Relaxed structures: Pt3Sn(111) on Al2O3(11−20) (corundum structure)

The metal film is strained to fit the substrate, and the learned potential PET-MAD placed it. DFT then relaxed the substrate's upper half and the film's two nearest planes, with the rest of the film rigid.

The interface (48 Al, 72 O, 48 Pt and 16 Sn atoms), relaxed in r2SCAN+rVV10:
184
Lattice="-7.5065 -5.094 0 5.9446 -10.1879 0 0 0 29.4205" pbc="T T F"
O -2.789 -10.191 5.5
O 4.197 -10.191 5.5
O -2.269 -5.097 5.5
O -0.531 -11.997 5.753
O -5.044 -8.379 5.753
O 1.941 -8.379 5.753
O -0.011 -6.903 5.753
O -4.524 -3.285 5.753
O 0.51 -1.809 5.753
Al -2.144 -11.52 6.388
Al -3.434 -8.861 6.387
Al 3.552 -8.861 6.387
Al -1.623 -6.426 6.388
Al -2.913 -3.767 6.387
Al -1.103 -1.332 6.388
Al -0.317 -13.676 6.475
Al 1.206 -11.796 6.476
Al 0.204 -8.582 6.475
Al -5.259 -6.702 6.476
Al 1.727 -6.702 6.476
Al 0.724 -3.488 6.475
O -2.079 -13.505 7.043
O 2.967 -11.966 7.046
O -1.559 -8.411 7.043
O -3.499 -6.872 7.046
O 3.487 -6.872 7.046
O -1.038 -3.317 7.043
O 0.705 -10.188 7.277
O -5.76 -5.094 7.277
O 1.225 -5.094 7.277
O 0.444 -12.735 7.971
O 0.965 -7.641 7.971
O 1.485 -2.547 7.971
O -1.791 -10.949 8.097
O -3.785 -9.427 8.097
O 3.201 -9.427 8.097
O -1.271 -5.855 8.097
O -3.264 -4.333 8.097
O -0.75 -0.761 8.097
Al -3.596 -11.252 8.76
Al 3.39 -11.252 8.76
Al -0.129 -11.209 8.82
Al 1.539 -9.167 8.821
Al -1.98 -9.124 8.76
Al 5.006 -9.124 8.76
Al -3.076 -6.158 8.76
Al -6.594 -6.115 8.82
Al 0.392 -6.115 8.82
Al -4.927 -4.073 8.821
Al 2.059 -4.073 8.821
Al -1.46 -4.03 8.76
O -0.806 -14.501 9.521
O 1.696 -10.968 9.521
O -0.285 -9.407 9.521
O -4.769 -5.874 9.521
O 2.216 -5.874 9.521
O 0.235 -4.314 9.521
O -2.527 -7.641 9.713
O 4.459 -7.641 9.713
O -2.007 -2.547 9.713
O -2.774 -10.189 10.295
O 4.196 -10.189 10.266
O -2.278 -5.088 10.298
O -0.538 -11.943 10.499
O -5.02 -8.424 10.472
O 1.968 -8.393 10.454
O -0.032 -6.851 10.473
O -4.521 -3.34 10.506
O 0.482 -1.792 10.459
Al 0.125 -8.654 11.138
Al 3.66 -8.674 11.149
Al -5.184 -6.618 11.147
Al -0.336 -13.793 11.207
Al 1.219 -11.675 11.209
Al -3.331 -8.688 11.203
Al -1.719 -6.573 11.222
Al 1.813 -6.612 11.16
Al 0.632 -3.573 11.167
Al -1.216 -1.522 11.161
Al -2.199 -11.659 11.252
Al -2.852 -3.626 11.278
O -2.034 -13.493 11.854
O 2.91 -11.974 11.859
O -1.536 -8.4 11.888
O -3.517 -6.86 11.895
O 3.497 -6.87 11.899
O -1.041 -3.323 11.925
O 0.717 -10.128 11.985
O -5.79 -5.142 11.999
O 1.238 -5.091 12.003
O -6.009 -7.655 12.682
O 0.976 -7.612 12.682
O 0.421 -12.732 12.806
O -3.742 -9.402 12.915
O 3.238 -9.4 12.862
O -1.287 -5.878 12.933
O -0.806 -0.79 12.854
O -3.244 -4.313 13.048
O -1.814 -10.951 13.056
Al 1.422 -9.236 13.415
Al 5.058 -9.119 13.438
Al -6.489 -6.048 13.429
Al 3.301 -11.266 13.457
Al 0.471 -6.032 13.497
Al 2.019 -4.143 13.485
Al -3.637 -11.358 13.6
Al -1.903 -9.055 13.558
Al -3.17 -6.178 13.577
Al -1.407 -3.953 13.674
Al -0.063 -11.289 13.98
Al -5.047 -3.977 13.963
O -0.923 -14.663 14.234
O 1.742 -10.828 14.211
O -0.257 -9.363 14.243
O 2.23 -5.851 14.188
O 0.293 -4.326 14.189
O -4.814 -5.84 14.26
O -2.988 -12.833 14.405
O -2.571 -7.637 14.424
O -2.065 -2.434 14.408
Pt 0.507 -12.807 16.235
Pt -1.528 -4.952 16.346
Sn -2.319 -12.966 16.402
Sn -2.821 -2.618 16.373
Pt -2.483 -7.453 16.538
Sn 0.042 -8.071 16.607
Pt -1.204 -10.67 16.748
Pt -3.845 -10.208 16.681
Sn -5.14 -7.851 16.746
Pt -4.12 -5.077 16.849
Pt -6.757 -4.972 16.91
Pt 1.454 -10.334 16.951
Pt 4.052 -10.341 16.962
Pt 2.655 -7.736 16.988
Pt 0.991 -5.484 17.002
Pt -0.195 -2.497 16.956
Sn -2.565 -9.291 18.846
Pt -3.901 -6.941 19
Pt -1.267 -6.743 18.984
Pt 1.732 -12.002 19.123
Sn -0.273 -4.208 19.074
Sn -5.484 -4.147 19.093
Pt -3.51 -11.811 19.202
Sn 2.679 -9.358 19.2
Pt -0.017 -9.311 19.181
Pt 5.298 -9.278 19.23
Pt -6.487 -6.643 19.231
Pt -1.619 -1.782 19.243
Pt -0.903 -11.915 19.25
Pt 1.333 -6.875 19.307
Pt -2.864 -4.381 19.264
Pt 2.326 -4.312 19.258
Pt -0.848 -13.51 21.541
Pt -2.334 -10.963 21.541
Sn 0.285 -10.963 21.541
Pt 2.905 -10.963 21.541
Pt -3.821 -8.416 21.541
Pt -1.201 -8.416 21.541
Pt 1.419 -8.416 21.541
Pt 4.038 -8.416 21.541
Pt -5.307 -5.869 21.541
Sn -2.687 -5.869 21.541
Pt -0.067 -5.869 21.541
Sn 2.552 -5.869 21.541
Pt -4.173 -3.322 21.541
Pt -1.554 -3.322 21.541
Pt 1.066 -3.322 21.541
Sn -0.42 -0.775 21.541
Sn -2.217 -12.661 23.856
Pt 0.403 -12.661 23.856
Pt -3.703 -10.114 23.856
Pt -1.083 -10.114 23.856
Pt 1.536 -10.114 23.856
Pt 4.156 -10.114 23.856
Sn -5.189 -7.567 23.856
Pt -2.57 -7.567 23.856
Sn 0.05 -7.567 23.856
Pt 2.67 -7.567 23.856
Pt -6.675 -5.02 23.856
Pt -4.056 -5.02 23.856
Pt -1.436 -5.02 23.856
Pt 1.184 -5.02 23.856
Sn -2.922 -2.473 23.856
Pt -0.303 -2.473 23.856

The strained film alone (48 Pt and 16 Sn atoms), relaxed in r2SCAN+rVV10:
64
Lattice="-7.5065 -5.094 0 5.9446 -10.1879 0 0 0 29.4205" pbc="T T F"
Sn -2.094 -12.983 16.436
Sn 0.182 -7.898 16.449
Sn -5.056 -7.886 16.476
Sn -2.789 -2.799 16.455
Pt 0.592 -12.811 16.865
Pt -1.175 -10.49 16.92
Pt 4.064 -10.478 16.893
Pt -3.764 -10.204 16.88
Pt 1.478 -10.209 16.86
Pt -2.378 -7.726 16.866
Pt 2.855 -7.719 16.855
Pt -4.152 -5.377 16.899
Pt 1.086 -5.396 16.903
Pt -6.741 -5.104 16.861
Pt -1.5 -5.115 16.864
Pt -0.114 -2.624 16.858
Sn -2.555 -9.303 19.132
Sn 2.684 -9.308 19.105
Pt -3.94 -6.947 19.147
Sn -5.528 -4.217 19.111
Sn -0.287 -4.21 19.116
Pt -1.673 -1.852 19.146
Pt -0.963 -12.048 19.159
Pt -3.558 -11.841 19.219
Pt 1.678 -11.835 19.23
Pt 0.021 -9.424 19.229
Pt 5.256 -9.421 19.233
Pt 1.303 -6.949 19.156
Pt -6.537 -6.742 19.224
Pt -1.292 -6.745 19.225
Pt -2.95 -4.327 19.234
Pt 2.285 -4.332 19.231
Pt -0.848 -13.51 21.541
Pt -2.334 -10.963 21.541
Sn 0.285 -10.963 21.541
Pt 2.905 -10.963 21.541
Pt -3.821 -8.416 21.541
Pt -1.201 -8.416 21.541
Pt 1.419 -8.416 21.541
Pt 4.038 -8.416 21.541
Pt -5.307 -5.869 21.541
Sn -2.687 -5.869 21.541
Pt -0.067 -5.869 21.541
Sn 2.552 -5.869 21.541
Pt -4.173 -3.322 21.541
Pt -1.554 -3.322 21.541
Pt 1.066 -3.322 21.541
Sn -0.42 -0.775 21.541
Sn -2.217 -12.661 23.856
Pt 0.403 -12.661 23.856
Pt -3.703 -10.114 23.856
Pt -1.083 -10.114 23.856
Pt 1.536 -10.114 23.856
Pt 4.156 -10.114 23.856
Sn -5.189 -7.567 23.856
Pt -2.57 -7.567 23.856
Sn 0.05 -7.567 23.856
Pt 2.67 -7.567 23.856
Pt -6.675 -5.02 23.856
Pt -4.056 -5.02 23.856
Pt -1.436 -5.02 23.856
Pt 1.184 -5.02 23.856
Sn -2.922 -2.473 23.856
Pt -0.303 -2.473 23.856

The substrate's slab alone (48 Al and 72 O atoms), relaxed in r2SCAN+rVV10:
120
Lattice="-7.5065 -5.094 0 5.9446 -10.1879 0 0 0 29.4205" pbc="T T F"
O -2.789 -10.191 5.5
O 4.197 -10.191 5.5
O -2.269 -5.097 5.5
O -0.531 -11.997 5.753
O -5.044 -8.379 5.753
O 1.941 -8.379 5.753
O -0.011 -6.903 5.753
O -4.524 -3.285 5.753
O 0.51 -1.809 5.753
Al -2.144 -11.52 6.388
Al -3.434 -8.861 6.387
Al 3.552 -8.861 6.387
Al -1.623 -6.426 6.388
Al -2.913 -3.767 6.387
Al -1.103 -1.332 6.388
Al -0.317 -13.676 6.475
Al 1.206 -11.796 6.476
Al 0.204 -8.582 6.475
Al -5.259 -6.702 6.476
Al 1.727 -6.702 6.476
Al 0.724 -3.488 6.475
O -2.079 -13.505 7.043
O 2.967 -11.966 7.046
O -1.559 -8.411 7.043
O -3.499 -6.872 7.046
O 3.487 -6.872 7.046
O -1.038 -3.317 7.043
O 0.705 -10.188 7.277
O -5.76 -5.094 7.277
O 1.225 -5.094 7.277
O 0.444 -12.735 7.971
O 0.965 -7.641 7.971
O 1.485 -2.547 7.971
O -1.791 -10.949 8.097
O -3.785 -9.427 8.097
O 3.201 -9.427 8.097
O -1.271 -5.855 8.097
O -3.264 -4.333 8.097
O -0.75 -0.761 8.097
Al -3.596 -11.252 8.76
Al 3.39 -11.252 8.76
Al -0.129 -11.209 8.82
Al 1.539 -9.167 8.821
Al -1.98 -9.124 8.76
Al 5.006 -9.124 8.76
Al -3.076 -6.158 8.76
Al -6.594 -6.115 8.82
Al 0.392 -6.115 8.82
Al -4.927 -4.073 8.821
Al 2.059 -4.073 8.821
Al -1.46 -4.03 8.76
O -0.806 -14.501 9.521
O 1.696 -10.968 9.521
O -0.285 -9.407 9.521
O -4.769 -5.874 9.521
O 2.216 -5.874 9.521
O 0.235 -4.314 9.521
O -2.527 -7.641 9.713
O 4.459 -7.641 9.713
O -2.007 -2.547 9.713
O -2.788 -10.188 10.282
O 4.198 -10.188 10.282
O -2.267 -5.094 10.282
O -0.545 -11.948 10.479
O -5.031 -8.428 10.479
O 1.955 -8.428 10.479
O -0.025 -6.854 10.479
O -4.51 -3.334 10.479
O 0.496 -1.76 10.479
Al -0.389 -13.758 11.158
Al -2.242 -11.671 11.224
Al 1.279 -11.712 11.157
Al -3.334 -8.706 11.224
Al 0.131 -8.664 11.158
Al 3.651 -8.706 11.224
Al -5.187 -6.618 11.157
Al -1.721 -6.577 11.224
Al 1.799 -6.618 11.157
Al -2.814 -3.612 11.224
Al 0.652 -3.57 11.158
Al -1.201 -1.483 11.224
O -2.053 -13.497 11.88
O 2.942 -11.974 11.88
O -1.532 -8.403 11.88
O -3.523 -6.88 11.88
O 3.463 -6.88 11.88
O -1.011 -3.309 11.88
O 0.705 -10.188 12.009
O -5.76 -5.094 12.009
O 1.226 -5.094 12.009
O 0.445 -12.736 12.713
O 0.965 -7.642 12.713
O 1.486 -2.548 12.713
O -1.819 -10.958 12.94
O -3.757 -9.419 12.938
O 3.229 -9.419 12.938
O -1.298 -5.864 12.94
O -3.236 -4.325 12.938
O -0.778 -0.77 12.94
Al -0.057 -11.13 13.507
Al 1.467 -9.247 13.507
Al -6.522 -6.036 13.507
Al 0.464 -6.036 13.507
Al -4.998 -4.154 13.507
Al 1.988 -4.154 13.507
Al -3.692 -11.405 13.595
Al 3.294 -11.405 13.595
Al -1.883 -8.974 13.594
Al 5.103 -8.974 13.594
Al -3.172 -6.311 13.595
Al -1.362 -3.88 13.594
O -0.793 -14.547 14.23
O 1.683 -10.924 14.23
O -0.272 -9.454 14.23
O -4.782 -5.83 14.23
O 2.204 -5.83 14.23
O 0.249 -4.36 14.23
O -2.528 -7.643 14.48
O 4.458 -7.643 14.48
O -2.007 -2.549 14.48

The strained film alone (48 Pt and 16 Sn atoms), relaxed in r2SCAN+rVV10:
64
Lattice="-7.5065 -5.094 0 5.9446 -10.1879 0 0 0 29.4205" pbc="T T F"
Sn -0.902 -7.77 16.287
Sn 4.337 -7.77 16.287
Sn -3.875 -2.676 16.287
Sn 1.365 -2.676 16.287
Pt 0.855 -10.521 16.735
Pt -1.757 -10.272 16.7
Pt 3.482 -10.272 16.7
Pt -2.117 -5.427 16.735
Pt 3.122 -5.427 16.735
Pt -4.73 -5.178 16.7
Pt 0.51 -5.178 16.7
Pt 0.15 -0.333 16.735
Pt -0.607 -12.955 16.801
Pt -3.579 -7.861 16.801
Pt 1.661 -7.861 16.801
Pt -1.312 -2.767 16.801
Pt 0.965 -12.072 19.017
Sn -3.032 -9.48 18.985
Sn 2.207 -9.48 18.985
Pt -0.372 -9.31 18.985
Pt 4.867 -9.31 18.985
Pt -2.007 -6.978 19.017
Pt 3.232 -6.978 19.017
Sn -6.005 -4.386 18.985
Sn -0.765 -4.386 18.985
Pt -3.344 -4.216 18.985
Pt 1.895 -4.216 18.985
Pt 0.26 -1.884 19.017
Pt -1.646 -11.836 19.097
Pt -4.619 -6.742 19.097
Pt 0.621 -6.742 19.097
Pt -2.352 -1.648 19.097
Pt -1.532 -13.523 21.386
Pt -3.018 -10.976 21.386
Sn -0.398 -10.976 21.386
Pt 2.221 -10.976 21.386
Pt -4.504 -8.429 21.386
Pt -1.885 -8.429 21.386
Pt 0.735 -8.429 21.386
Pt 3.355 -8.429 21.386
Pt -5.99 -5.882 21.386
Sn -3.371 -5.882 21.386
Pt -0.751 -5.882 21.386
Sn 1.869 -5.882 21.386
Pt -4.857 -3.335 21.386
Pt -2.237 -3.335 21.386
Pt 0.383 -3.335 21.386
Sn -1.104 -0.788 21.386
Sn -2.9 -12.674 23.701
Pt -0.281 -12.674 23.701
Pt -4.387 -10.127 23.701
Pt -1.767 -10.127 23.701
Pt 0.853 -10.127 23.701
Pt 3.472 -10.127 23.701
Sn -5.873 -7.58 23.701
Pt -3.253 -7.58 23.701
Sn -0.633 -7.58 23.701
Pt 1.986 -7.58 23.701
Pt -7.359 -5.033 23.701
Pt -4.739 -5.033 23.701
Pt -2.12 -5.033 23.701
Pt 0.5 -5.033 23.701
Sn -3.606 -2.486 23.701
Pt -0.986 -2.486 23.701
